Relaxed surfaces of WTa4As5 (I41)

Miller indices refer to the conventional cell with roughly a = 7.6 Å, c = 11.6 Å. A slab's termination, or an adsorbate's site, needn't be the most stable one. Unless it was free, the lattice is the bulk crystal's, which may come from another functional.

A (123) slab (40 As, 32 Ta and 8 W atoms), relaxed in r2SCAN+rVV10 with the first 40 atoms held:
80
Lattice="7.9216 0 0 -3.697 16.7091 0 0 0 23.8909" pbc="T T F"
Ta 2.743 2.372 10.013
Ta 2.002 5.689 10.02
Ta 1.264 9.046 10.01
W 0.521 12.384 10.013
Ta -0.221 15.723 10.018
Ta 5.233 6.411 10.648
As 1.298 0.307 10.675
Ta 5.964 3.066 10.652
As 0.57 3.621 10.663
As -0.16 6.975 10.675
W 4.481 9.755 10.653
As -0.914 10.325 10.664
Ta 3.737 13.101 10.665
As -1.637 13.639 10.658
Ta 3.001 16.444 10.656
As 4.521 0.989 11.321
As 3.801 4.346 11.315
As 3.063 7.7 11.292
As 2.316 11.03 11.296
As 1.564 14.367 11.311
W 0.521 1.868 12.573
Ta -0.221 5.207 12.578
Ta -0.954 8.565 12.573
Ta -1.695 11.882 12.58
Ta -2.433 15.239 12.57
Ta 3.737 2.585 13.225
As 6.285 3.123 13.218
Ta 3.001 5.928 13.216
As 5.523 6.5 13.234
Ta 2.267 9.259 13.212
As 4.795 9.814 13.223
Ta 1.536 12.604 13.208
As 4.065 13.168 13.235
W 0.784 15.948 13.213
As 3.31 16.517 13.224
As 2.316 0.513 13.856
As 1.564 3.851 13.871
As 0.824 7.182 13.881
As 0.104 10.539 13.875
As -0.634 13.892 13.852
As 6.228 4.922 6.689
As 4.788 11.669 6.707
As 4.096 14.998 6.672
As 3.516 0.761 7.926
As 2.534 4.107 7.886
As 2.09 7.475 7.943
As 1.06 10.849 7.935
Ta 2.832 12.949 7.967
As 0.345 14.031 7.957
Ta 4.935 3.171 8.113
Ta 2.188 15.852 8.145
W 4.359 5.952 8.205
Ta -0.384 6.53 8.22
Ta -2.649 16.675 8.227
W 0.075 3.989 8.29
Ta 3.488 10.019 8.255
Ta -1.468 10.631 8.288
Ta -2.262 13.644 8.278
As 6.903 1.532 8.568
As 5.376 8.255 8.559
Ta 6.151 1.362 15.146
Ta 5.414 4.723 15.139
W 4.688 8.04 15.1
Ta 3.963 11.347 15.15
Ta 3.207 14.759 15.146
Ta 1.427 2.084 15.645
W 0.69 5.411 15.571
Ta -1.555 15.429 15.631
Ta -0.048 8.728 15.66
Ta -0.811 12.099 15.65
As 0.998 16.01 15.838
As 3.971 2.643 15.905
As 3.217 6.007 15.882
As 2.534 9.27 15.876
As 1.752 12.645 15.885
As -1.348 6.69 16.445
As 0.121 0.043 16.504
As -0.591 3.426 16.459
As -2.107 10.01 16.479
As -2.851 13.396 16.509

A (112) slab (30 As, 24 Ta and 6 W atoms), relaxed in r2SCAN+rVV10 with the first 20 atoms held:
60
Lattice="7.9216 0 0 0 10.8233 0 0 0 26.1194" pbc="T T F"
W 4.218 5.412 11.402
W 0.257 8.117 11.402
As 2.799 3.264 11.536
As 6.744 5.962 11.547
Ta 7.437 0.537 12.197
Ta 3.473 8.66 12.205
As 2.053 6.498 12.328
As 6.021 9.185 12.325
Ta 2.737 1.087 12.987
Ta 6.704 3.801 12.985
As 5.259 1.639 13.14
As 1.3 9.737 13.132
Ta 2.003 4.325 13.771
Ta 5.963 7.022 13.777
As 0.56 2.148 13.929
As 4.531 4.861 13.913
Ta 1.272 7.575 14.557
Ta 5.225 10.286 14.561
As 7.762 5.412 14.717
As 3.801 8.117 14.717
As 5.514 4.722 7.323
As 2.511 0.453 7.456
As 6.975 8.573 7.555
W 0.043 10.819 7.768
W 4.032 2.682 8.045
As 5.699 0.873 8.12
As 1.637 3.685 8.088
Ta 7.126 3.02 8.313
Ta 3.528 5.275 8.914
Ta 6.464 6.47 9.031
As 1.094 7.034 9.052
Ta 2.457 9.278 9.125
Ta 1.765 1.604 9.775
Ta 5.768 9.673 9.779
As 4.259 7.569 9.86
As 0.352 10.274 10.087
Ta 4.882 2.251 10.433
Ta 1 4.87 10.546
As 3.608 10.82 10.745
As 7.447 2.708 10.765
W 4.514 2.731 15.344
W 0.556 0.002 15.368
As 3.061 0.568 15.48
As 7.042 8.683 15.476
As 6.319 1.113 16.165
Ta 7.694 3.27 16.214
Ta 3.72 6.011 16.164
As 2.355 3.768 16.354
Ta 6.946 6.486 16.877
Ta 3.033 9.274 16.949
As 5.443 4.387 17.215
As 1.558 7.137 17.248
Ta 6.082 9.821 17.551
Ta 2.146 1.484 17.66
As 0.723 10.207 17.917
As 4.858 7.622 18.009
Ta 0.911 4.818 18.161
Ta 5.546 2.129 18.252
As 4.069 0.163 18.807
As 0.079 2.501 18.897

A (101) slab (20 As, 16 Ta and 4 W atoms), relaxed in r2SCAN+rVV10 with the first 16 atoms held:
40
Lattice="7.6532 0 0 -3.8266 6.936 0 0 0 26.8447" pbc="T T F"
Ta -2.304 4.404 11.274
As 3.071 3.179 11.398
Ta 2.302 0.716 11.6
As 3.827 6.452 11.723
Ta 0.765 3.548 12.562
As 6.1 2.34 12.674
Ta 1.524 6.808 12.876
As -0.764 5.585 13.012
W 3.827 2.706 13.833
As 1.553 1.496 13.95
Ta -3.071 5.962 14.162
As 2.292 4.744 14.275
Ta -0.765 1.866 15.105
As 4.582 0.65 15.221
W 0 5.118 15.429
As 5.361 3.91 15.536
As 1.334 5.681 7.36
As 5.961 2.089 7.677
Ta 0.623 3.299 7.916
W 7.335 0.008 8.054
As 4.643 4.714 8.64
Ta -0.793 5.997 8.843
As 1.707 1.234 8.94
W 3.887 2.404 9.188
Ta 2.341 5.224 9.888
Ta -0.752 1.497 10.178
As 0.009 4.007 10.181
As 4.572 0.321 10.438
As 3.81 6.756 16.435
Ta 2.345 0.97 16.467
As 0.819 3.093 16.691
Ta 3.132 4.281 16.762
Ta 5.427 0.16 17.694
Ta -1.458 3.336 17.851
As -0.688 5.816 18.021
As 3.914 2.175 18.306
Ta -3.136 6.34 18.728
Ta 1.514 2.591 18.988
As 2.331 5.023 19.214
As -0.669 1.468 19.528

A (312) slab (50 As, 40 Ta and 10 W atoms), relaxed in r2SCAN+rVV10 with the first 20 atoms held:
100
Lattice="7.9216 0 0 1.0551 19.1582 0 0 0 24.2279" pbc="T T F"
As 4.267 0.226 11.94
As 7.498 1.202 11.94
As 1.298 4.087 11.93
As 6.285 7.881 11.941
As 1.564 8.859 11.941
As 3.31 11.737 11.927
As 6.541 12.684 11.926
As 8.289 15.57 11.94
As 3.59 16.521 11.915
As 4.521 5.026 11.955
Ta 3.476 2.686 12.306
Ta 6.698 3.649 12.298
W 0.521 6.516 12.3
Ta 3.737 7.485 12.306
Ta 5.489 10.348 12.295
W 0.784 11.306 12.3
Ta 2.53 14.176 12.313
Ta 5.761 15.132 12.297
Ta 7.495 18.021 12.29
Ta 2.795 18.965 12.302
As 5.731 1.423 7.336
As 1.067 2.282 7.338
As 2.695 5.237 7.33
As 6.119 6.079 7.328
As 7.705 9.137 7.323
As 3.116 9.909 7.317
As 8.125 13.784 7.308
As 1.795 16.864 7.322
As 4.771 12.982 7.377
As 5.123 17.623 7.388
Ta 3.246 0.937 7.949
Ta 4.953 3.864 7.943
W 7.889 0.078 8.043
W 0.297 4.734 8.046
Ta 1.957 7.679 7.959
Ta 5.283 8.567 7.954
Ta 6.959 11.574 7.963
Ta 2.319 12.396 7.969
Ta 3.966 15.405 7.976
Ta 7.299 16.26 7.956
As 3.525 2.713 9.706
As 6.727 3.67 9.711
As 0.561 6.542 9.723
As 3.777 7.505 9.703
As 5.509 10.397 9.693
As 0.819 11.344 9.724
As 2.588 14.191 9.714
As 5.78 15.181 9.7
As 7.526 18.046 9.708
As 2.855 18.996 9.705
Ta 5.701 1.326 10.021
Ta 0.996 2.297 10.006
Ta 2.742 5.165 10.002
Ta 5.963 6.137 10.016
Ta 7.703 9.006 10.017
Ta 2.991 9.963 10.009
W 4.758 12.844 10.023
Ta 7.958 13.819 10.01
Ta 1.799 16.666 10.009
W 5.014 17.618 10.024
As 2.051 1.576 14.117
As 5.28 2.519 14.111
As 6.975 5.442 14.098
As 2.324 6.35 14.095
As 4.05 9.274 14.108
As 7.302 10.185 14.102
As 1.082 13.08 14.08
As 4.344 14.017 14.109
As 6.025 16.956 14.114
As 1.371 17.823 14.098
W 4.22 0.215 14.616
Ta 1.244 4.042 14.641
W 4.466 4.963 14.581
Ta 3.265 11.708 14.606
Ta 6.501 12.649 14.628
Ta 8.201 15.528 14.635
Ta 7.433 1.127 14.651
Ta 6.194 7.859 14.659
Ta 1.549 8.821 14.651
Ta 3.533 16.454 14.662
Ta 5.127 2.458 16.537
Ta 7.068 5.377 16.542
Ta 2.165 6.353 16.546
W 1.026 12.973 16.472
W 1.262 17.845 16.489
Ta 1.955 1.41 16.553
Ta 4.012 9.141 16.55
Ta 7.278 10.371 16.563
Ta 4.167 14.053 16.555
Ta 6.063 16.796 16.566
As 6.003 0.031 16.737
As 7.712 2.893 16.747
As 3.006 3.87 16.676
As 4.784 6.668 16.665
As 7.996 7.833 16.737
As 5.004 11.561 16.712
As 6.795 14.352 16.738
As 1.908 10.639 16.759
As 1.982 15.377 16.76
As 3.817 18.158 16.761

A (125) slab (60 As, 48 Ta and 12 W atoms), relaxed in r2SCAN+rVV10 with the first 50 atoms held:
120
Lattice="13.4125 0 0 2.4951 13.1784 0 0 0 26.1119" pbc="T T F"
As 2.234 1.836 10.994
As 13.474 4.495 10.994
As 11.291 7.145 10.972
As 9.106 9.767 10.974
As 6.91 12.39 10.985
W 11.537 0.668 11.286
Ta 9.351 3.299 11.29
Ta 7.167 5.953 11.287
Ta 4.992 8.565 11.293
Ta 2.805 11.216 11.284
As 8.965 0.735 11.456
As 6.743 3.389 11.468
As 4.584 6.006 11.458
As 2.401 8.656 11.473
As 13.615 11.293 11.459
Ta 13.867 2.605 12.734
Ta 11.688 5.245 12.726
Ta 9.515 7.875 12.723
Ta 7.338 10.517 12.721
W 5.142 13.149 12.724
As 0.06 0.051 12.891
As 11.277 2.674 12.902
As 9.096 5.299 12.911
As 6.923 7.958 12.911
As 4.74 10.608 12.889
Ta 7.172 1.5 13.201
W 4.986 4.131 13.203
Ta 2.801 6.762 13.207
Ta 14.029 9.415 13.204
Ta 11.854 12.027 13.21
As 4.57 1.577 13.376
As 2.415 4.197 13.373
As 13.605 6.852 13.385
As 11.446 9.469 13.375
As 9.263 12.118 13.39
Ta 11.705 0.801 14.638
W 9.509 3.433 14.641
Ta 5.137 8.708 14.643
Ta 2.964 11.337 14.64
Ta 7.317 6.068 14.651
As 9.107 0.892 14.806
As 6.922 3.513 14.808
As 4.727 6.137 14.819
As 2.545 8.761 14.828
As 13.786 11.42 14.828
Ta 2.809 2.312 15.127
Ta 14.034 4.963 15.118
W 11.848 7.593 15.12
Ta 9.663 10.224 15.124
Ta 7.479 12.878 15.121
As 7.231 1.469 7.049
As 14.202 9.317 7.166
As 2.02 1.419 7.39
As 13.145 4.405 7.461
As 10.99 6.802 7.469
As 6.628 12.1 7.579
As 9.079 9.744 7.652
Ta 2.193 3.868 7.908
Ta 4.678 1.472 7.964
W 13.524 6.986 8.074
Ta 9.095 12.409 8.149
Ta 11.828 9.108 8.315
As 4.627 3.867 8.883
As 2.306 6.242 8.934
Ta 9.004 0.981 8.973
Ta 7.141 3.055 9.008
Ta 2.559 8.799 8.965
Ta 14.004 11.089 9.026
As 11.418 11.572 8.971
W 4.736 6.366 9.09
As 8.79 5.076 9.344
As 6.695 7.823 9.327
As 4.545 10.367 9.337
As 11.059 2.432 9.385
Ta 13.724 2.473 9.376
Ta 11.493 5.077 9.376
Ta 9.332 7.75 9.361
W 7.207 10.369 9.418
Ta 4.938 12.972 9.407
As 15.642 13.038 9.352
Ta 13.808 7.112 10.649
Ta 4.838 1.766 10.702
Ta 2.684 4.389 10.78
Ta 9.542 12.318 10.81
W 11.663 9.737 10.852
As 4.893 12.925 15.248
As 13.621 2.398 15.285
As 11.422 5.038 15.261
As 9.276 7.653 15.269
As 7.053 10.306 15.258
Ta 7.352 1.654 16.44
W 2.972 6.901 16.393
Ta 5.184 4.304 16.466
Ta 14.231 9.546 16.482
Ta 12.037 12.22 16.479
As 2.643 4.424 16.806
As 13.898 7.054 16.806
As 11.701 9.727 16.803
As 9.504 12.326 16.826
As 4.833 1.77 16.86
W 5.283 11.032 16.948
Ta 0.633 0.453 17.005
Ta 11.818 3.185 17.015
Ta 9.643 5.735 17.014
Ta 7.441 8.424 16.983
As 11.426 0.567 17.323
As 9.207 3.179 17.291
As 7.028 5.85 17.337
As 4.805 8.455 17.305
As 2.721 11.06 17.329
Ta 11.62 7.484 17.964
W 9.495 10.081 17.977
Ta 7.251 12.6 18.018
Ta 2.591 2.149 18.054
Ta 13.862 4.827 18.079
As 13.625 2.419 18.913
As 11.457 5.1 18.903
As 9.261 7.753 18.912
As 7.084 10.216 18.879
As 4.88 12.881 18.893
